Relaxed surfaces of InBi2Mn3O11 (Pn-3)

Miller indices refer to the conventional cell with roughly a = 9.0 Å. A slab's termination, or an adsorbate's site, needn't be the most stable one. Unless it was free, the lattice is the bulk crystal's, which may come from another functional.

A (111) slab (16 Bi, 8 In, 24 Mn and 88 O atoms, net moment 64 μB), relaxed in r2SCAN:
136
Lattice="12.7137 0 0 6.3568 11.0104 0 0 0 25.6027" pbc="T T F"
O 5.258 1.415 7.105
O 8.86 3.846 7.105
O 4.953 5.75 7.105
O 0 0 7.319
O 15.009 5.853 8.055
O 10.278 6.095 8.055
O 12.853 10.072 8.055
Mn 5.448 0.354 8.257
Bi 12.923 2.071 8.314
Mn 9.683 4.542 8.257
Mn 3.939 6.115 8.257
Bi 8.045 9.794 8.314
Bi 17.172 10.157 8.314
O 8.873 0.316 8.862
O 2.194 3.169 8.862
O 8.004 7.526 8.862
O 10.76 3.496 9.121
O 17.019 7.571 9.121
O 10.361 10.954 9.121
Bi 6.357 3.67 9.326
O 1.433 0.717 9.471
O 11.376 0.882 9.471
O 6.405 1.038 9.524
O 4.054 4.944 9.524
O 8.612 5.028 9.524
O 6.261 9.411 9.471
O 12.987 5.126 9.6
O 10.659 8.21 9.6
O 14.495 8.685 9.6
Mn 14.807 4.815 9.683
Mn 9.48 6.79 9.683
Mn 13.854 10.416 9.683
In 12.714 7.34 10.298
In 9.563 1.734 10.358
In 3.077 1.861 10.358
In 6.43 7.415 10.358
O 12.722 2.689 10.744
Mn 11.721 4.275 10.707
Mn 15.865 8.013 10.707
O 8.682 9.659 10.744
Mn 10.555 9.733 10.707
O 16.738 9.673 10.744
O 4.971 2.883 10.806
O 7.732 2.863 10.806
O 6.368 5.264 10.806
O 10.903 5.964 10.783
O 14.811 6.461 10.783
O 12.427 9.596 10.783
Bi 0 0 11.106
O 8.179 0.093 11.306
O 2.348 3.881 11.306
O 8.543 7.036 11.306
O 4.144 0.384 11.675
O 10.309 3.396 11.675
O 4.618 7.23 11.675
O 10.532 0.858 12.156
O 1.834 1.46 12.156
Bi 6.329 1.621 12.221
Bi 4.596 4.719 12.221
Bi 8.146 4.67 12.221
O 12.64 4.69 12.246
O 15.046 8.602 12.246
O 6.704 8.692 12.156
O 10.455 8.729 12.246
Mn 13.666 3.125 12.313
Mn 8.587 8.623 12.313
Mn 15.888 10.273 12.313
O 12.714 7.34 12.507
O 6.357 3.67 13.096
Mn 3.183 0.737 13.29
Mn 10.484 2.387 13.29
Mn 5.404 7.885 13.29
O 8.615 2.281 13.357
O 12.366 2.318 13.447
O 4.025 2.409 13.357
O 6.43 6.32 13.357
Bi 10.925 6.34 13.381
Bi 14.475 6.291 13.381
Bi 12.742 9.39 13.381
O 17.236 9.55 13.447
O 8.538 10.152 13.447
O 14.453 3.781 13.928
O 8.762 7.614 13.928
O 14.927 10.626 13.928
O 10.527 3.974 14.297
O 16.722 7.13 14.297
O 10.892 10.917 14.297
Bi 0 0 14.497
O 6.644 1.414 14.819
O 4.26 4.55 14.819
O 8.167 5.046 14.819
O 12.702 5.746 14.797
O 11.339 8.147 14.797
O 14.1 8.127 14.797
O 2.333 1.338 14.859
Mn 8.515 1.278 14.896
O 10.389 1.351 14.859
Mn 3.206 2.997 14.896
Mn 7.35 6.736 14.896
O 6.349 8.321 14.859
In 12.64 3.595 15.245
In 15.993 9.149 15.245
In 9.507 9.276 15.245
In 6.357 3.67 15.305
Mn 5.216 0.594 15.92
Mn 9.591 4.22 15.92
Mn 4.263 6.196 15.92
O 4.576 2.326 16.003
O 8.411 2.8 16.003
O 6.083 5.885 16.003
O 12.809 1.6 16.132
O 10.459 5.982 16.079
O 15.017 6.066 16.079
O 12.665 9.972 16.079
O 7.694 10.128 16.132
O 17.638 10.293 16.132
Bi 12.714 7.34 16.276
O 8.709 0.057 16.482
O 2.051 3.44 16.482
O 8.31 7.514 16.482
O 11.067 3.484 16.74
O 16.877 7.842 16.74
O 10.198 10.695 16.74
Bi 1.898 0.854 17.288
Bi 11.025 1.217 17.288
Mn 15.132 4.895 17.346
Mn 9.387 6.469 17.346
Bi 6.147 8.94 17.288
Mn 13.622 10.657 17.346
O 6.217 0.938 17.548
O 8.792 4.915 17.548
O 4.061 5.157 17.548
O 0 0 18.284
O 14.117 5.261 18.497
O 10.211 7.165 18.497
O 13.813 9.596 18.497

A (110) slab (16 Bi, 8 In, 24 Mn and 88 O atoms, net moment 64 μB), relaxed in r2SCAN with the first 58 atoms held:
136
Lattice="8.9899 0 0 0 12.7137 0 0 0 26.9407" pbc="T T F"
O 4.146 2.184 11.212
O 4.844 8.541 11.212
O 0.349 2.107 11.288
Mn 2.247 2.194 11.299
O 8.641 8.464 11.288
Mn 6.742 8.551 11.299
O 6.742 2.307 11.412
O 2.247 4.05 11.412
O 2.247 8.664 11.412
O 6.742 10.406 11.412
O 2.193 0.31 11.48
O 6.797 6.667 11.48
In 0 0 12.283
Mn 5.351 3.178 12.283
Mn 8.134 3.178 12.283
In 0 6.357 12.283
Mn 0.856 9.535 12.283
Mn 3.639 9.535 12.283
O 2.193 6.047 13.086
O 6.797 12.404 13.086
O 2.247 2.307 13.154
O 6.742 4.05 13.154
O 6.742 8.664 13.154
O 2.247 10.406 13.154
O 0.349 4.25 13.277
Mn 2.247 4.162 13.267
Mn 6.742 10.519 13.267
O 8.641 10.606 13.277
O 4.146 4.173 13.354
O 4.844 10.53 13.354
O 8.203 1.797 13.587
O 0.787 8.154 13.587
Bi 3.49 0 13.704
O 5.282 1.874 13.664
Bi 5.5 6.357 13.704
O 3.708 8.231 13.664
O 1.278 0 14.091
O 7.712 6.357 14.091
Mn 6.742 0.984 14.477
Mn 2.247 7.341 14.477
O 2.302 3.982 15.151
O 6.688 10.338 15.151
O 5.51 0 15.461
O 7.975 0 15.461
O 3.217 1.371 15.461
Bi 1.005 1.757 15.461
In 4.495 3.178 15.461
Bi 7.985 4.6 15.461
O 5.773 4.986 15.461
O 1.015 6.357 15.461
O 3.48 6.357 15.461
O 5.773 7.727 15.461
Bi 7.985 8.114 15.461
In 4.495 9.535 15.461
Bi 1.005 10.957 15.461
O 3.217 11.343 15.461
O 6.688 2.375 15.771
O 2.302 8.732 15.771
O 1.427 1.201 6.894
O 7.563 7.558 6.894
Bi 5.415 0.096 7.461
O 3.773 2.064 7.547
Bi 3.575 6.453 7.461
O 5.217 8.421 7.547
O 7.579 0.207 7.578
O 1.411 6.564 7.578
Mn 2.361 1.209 8.16
Mn 6.629 7.566 8.16
O 6.588 3.898 8.848
Bi 0.713 5.01 8.842
O 5.575 6.311 8.805
O 2.402 10.255 8.848
Bi 8.277 11.367 8.842
O 3.414 12.668 8.805
O 3.248 4.909 8.92
O 5.742 11.266 8.92
O 5.756 1.347 9.12
O 7.946 6.327 9.052
O 3.234 7.703 9.12
O 1.044 12.684 9.052
Bi 7.84 2.034 9.34
In 4.544 3.189 9.252
Bi 1.15 8.391 9.34
In 4.446 9.546 9.252
O 2.1 2.398 9.358
O 6.889 8.755 9.358
Mn 6.735 5.325 10.047
Mn 2.255 11.682 10.047
O 1.243 6.341 10.435
O 7.747 12.698 10.435
O 5.247 4.527 10.926
O 8.183 4.533 10.914
O 0.807 10.89 10.914
O 3.743 10.884 10.926
Bi 3.382 6.118 10.97
Bi 5.608 12.475 10.97
Mn 2.25 5.397 16.406
Mn 6.74 11.753 16.406
O 1.295 0.023 16.825
O 7.695 6.38 16.825
O 3.749 4.462 17.232
O 5.241 10.819 17.232
Bi 3.489 0.118 17.321
O 0.838 4.413 17.319
Bi 5.501 6.475 17.321
O 8.152 10.769 17.319
Mn 6.751 2.101 17.691
O 4.917 2.188 17.67
O 6.889 3.976 17.708
Mn 2.239 8.458 17.691
O 4.073 8.545 17.67
O 2.101 10.333 17.708
O 6.91 0.257 17.847
O 2.08 6.614 17.847
O 8.782 2.003 18.148
O 0.207 8.36 18.148
O 2.474 2.221 18.163
O 6.516 8.578 18.163
In 8.985 6.23 18.536
In 0.005 12.587 18.536
Mn 3.767 3.45 18.643
Mn 5.223 9.807 18.643
Mn 1.015 3.302 18.713
Mn 7.975 9.659 18.713
Mn 6.907 4.202 19.449
O 6.973 5.966 19.406
Mn 2.083 10.559 19.449
O 2.017 12.323 19.406
O 6.943 2.349 19.548
O 2.403 4.163 19.526
O 2.047 8.706 19.548
O 6.587 10.52 19.526
O 5.047 4.063 19.654
O 8.793 4.306 19.664
O 3.943 10.42 19.654
O 0.197 10.662 19.664

A (100) slab (16 Bi, 8 In, 24 Mn and 88 O atoms, net moment 64 μB), relaxed in r2SCAN with the first 74 atoms held:
136
Lattice="8.9899 0 0 0 8.9899 0 0 0 33.1376" pbc="T T F"
O 0.787 6.688 11.725
O 3.708 6.797 11.725
In 4.495 0 12.074
In 0 4.495 12.074
O 5.282 2.193 12.423
O 8.203 2.302 12.423
O 2.193 4.844 12.861
Mn 2.247 6.742 12.93
O 2.302 8.641 12.861
O 2.247 2.247 13.089
Bi 5.5 5.5 13.079
Bi 7.985 7.985 13.079
O 7.712 5.773 13.352
O 5.773 7.712 13.352
O 4.146 0.787 14.267
Mn 2.247 0.856 14.321
O 6.742 1.015 14.321
Mn 5.351 2.247 14.321
Mn 8.134 2.247 14.321
O 6.742 3.48 14.321
Mn 2.247 3.639 14.321
O 0.349 3.708 14.267
O 1.015 6.742 14.321
O 3.48 6.742 14.321
O 0.349 0.787 14.376
O 4.146 3.708 14.376
O 5.773 5.773 15.29
O 7.712 7.712 15.29
O 2.247 2.247 15.553
Bi 7.985 5.5 15.564
Bi 5.5 7.985 15.564
Mn 2.247 6.742 15.713
O 2.302 4.844 15.782
O 2.193 8.641 15.782
O 8.203 2.193 16.22
O 5.282 2.302 16.22
In 0 0 16.569
In 4.495 4.495 16.569
O 3.708 6.688 16.918
O 0.787 6.797 16.918
O 6.797 0.349 17.356
Mn 6.742 2.247 17.425
O 6.688 4.146 17.356
Bi 3.49 1.005 17.574
Bi 1.005 3.49 17.574
O 6.742 6.742 17.584
O 1.278 1.278 17.847
O 3.217 3.217 17.847
O 5.51 2.247 18.816
O 7.975 2.247 18.816
O 4.844 5.282 18.762
Mn 6.742 5.351 18.816
O 2.247 5.51 18.816
Mn 0.856 6.742 18.816
Mn 3.639 6.742 18.816
O 2.247 7.975 18.816
Mn 6.742 8.134 18.816
O 8.641 8.203 18.762
O 8.641 5.282 18.871
O 4.844 8.203 18.871
O 3.217 1.278 19.785
O 1.278 3.217 19.785
O 6.742 6.742 20.048
Bi 1.005 1.005 20.059
Bi 3.49 3.49 20.059
Mn 6.742 2.247 20.208
O 6.688 0.349 20.277
O 6.797 4.146 20.277
O 0.787 6.688 20.715
O 3.708 6.797 20.715
In 4.495 0 21.064
In 0 4.495 21.064
O 5.282 2.193 21.413
O 8.203 2.302 21.413
O 8.048 2.011 7.229
In 8.735 0.097 8.001
O 0.365 7.072 7.987
O 6.658 0.398 8.442
O 6.71 4.05 8.38
Mn 6.921 2.375 8.481
O 1.336 1.289 8.642
Bi 1.079 3.593 8.644
O 6.816 6.774 8.606
Bi 3.491 0.857 8.666
O 3.206 3.095 8.698
O 2.191 5.561 9.571
O 4.817 5.372 9.707
O 2.27 7.968 9.682
O 5.505 2.263 9.779
O 8.024 2.253 9.836
Mn 6.747 5.382 9.769
Mn 0.755 6.82 9.77
O 4.77 8.126 9.815
Mn 6.661 8.13 9.845
O 8.619 5.3 9.908
Mn 3.596 6.705 9.953
O 8.549 8.277 10.036
O 3.277 1.249 10.747
O 1.316 3.273 10.741
Bi 3.766 3.529 10.741
O 6.667 6.701 11.043
Mn 6.714 2.24 11.244
O 6.754 4.131 11.244
O 6.556 0.345 11.291
Bi 1.098 1.148 11.303
O 2.061 4.84 21.847
Bi 5.593 5.642 21.835
Mn 2.22 6.735 21.894
O 2.259 8.626 21.894
O 2.172 2.206 22.094
O 7.772 5.744 22.391
O 5.811 7.768 22.397
Bi 8.261 8.024 22.397
O 4.054 3.782 23.102
O 4.124 0.805 23.23
Mn 8.091 2.21 23.185
O 0.275 3.631 23.323
Mn 2.166 3.635 23.293
O 3.529 6.748 23.301
O 0.322 0.877 23.431
Mn 2.252 0.888 23.368
Mn 5.25 2.325 23.367
O 1.01 6.758 23.359
O 6.765 3.473 23.455
O 6.686 1.066 23.566
O 7.701 7.59 24.439
O 2.321 2.279 24.531
Bi 7.986 5.352 24.472
O 5.831 5.784 24.496
Bi 5.574 8.088 24.494
O 2.163 4.893 24.696
Mn 2.426 6.87 24.656
O 2.215 8.545 24.758
In 4.24 4.592 25.137
O 4.86 2.577 25.151
O 3.553 6.506 25.908
